BaLaTi2C5 (P4/mmm)

BaLaTi2C5 was derived from BaLaTi2O5 (P4/mmm; itself a constructed crystal) by replacing O by C.

How was it computed?
VASP relaxed the cell in r2SCAN, with PBE PAW potentials (C, Ti_sv, Ba_sv_GW, La), a 520 eV cutoff, Gaussian smearing of 0.1 eV. That geometry also served for the hybrid HSE06 (VASP). A copy was also relaxed with PBEsol (VASP) and the machine-learned potential SevenNet-l3i5.

Computing times, on virtual CPUs of a shared Intel Xeon server
Method | k-points | One run
r2SCAN (VASP) | 7×7×4 | not given
r2SCAN (GPAW) | 7×7×4 | 11 min on 8 CPUs
PBEsol (VASP) | 7×7×4 | not given
SCAN (VASP) | 7×7×4 | not given
HSE06 (VASP) | 8×8×4 | not given
SevenNet-l3i5 | n/a | 1.2 s on 1 CPU
One run is the wall time to compute the 9-atom cell from scratch, at fixed geometry with those k-points, plus any analysis of its bands, orbitals and charges, which differs between methods. HSE06 (VASP) takes its exact exchange from every second k-point along each axis.

The formation energy's elemental references include diamond-cubic C. HSE06 tends to make a metal's bands too wide and its moments too large, so a GGA is often nearer to measurement. The density of states is a broadened average over interpolated bands, and can be 20% or more from the value at the Fermi level itself.

Where are the atoms?
The crystal is tetragonal (P4/mmm). Its primitive cell in POSCAR format:
BaLaTi2C5
1.0
4.1321 0 0
0 4.1321 0
0 0 8.371
C Ti Ba La
5 2 1 1
Direct
0.5 0.5 0
0 0.5 0.2891
0 0.5 0.7109
0.5 0 0.2891
0.5 0 0.7109
0.5 0.5 0.2437
0.5 0.5 0.7563
0 0 0
0 0 0.5

What does the calculation predict?
Property | r2SCAN | HSE06 | PBEsol | SevenNet-l3i5
Formation energy (eV/atom) | 0.297 | n/a | 0.444 | 0.468
Volume per atom (Å³) | 15.88 | n/a | 15.29 | 16.00
Bulk modulus (GPa) | 122 | n/a | 124 | 148
Density of states at E_F (states/eV per atom) | 0.43 | 0.29 | 0.45 | n/a
Shear modulus (GPa) | 57 | n/a | 55 | 43
Debye temperature from elasticity (K) | 447 | n/a | 435 | 390

It has no band gap in r2SCAN, and the states at the Fermi level are mainly C p and Ti d. It has none in HSE06 either.

What is known of its stability?
At 0 K, PBEsol finds no imaginary vibration at the zone centre. In r2SCAN it is unstable against its elements.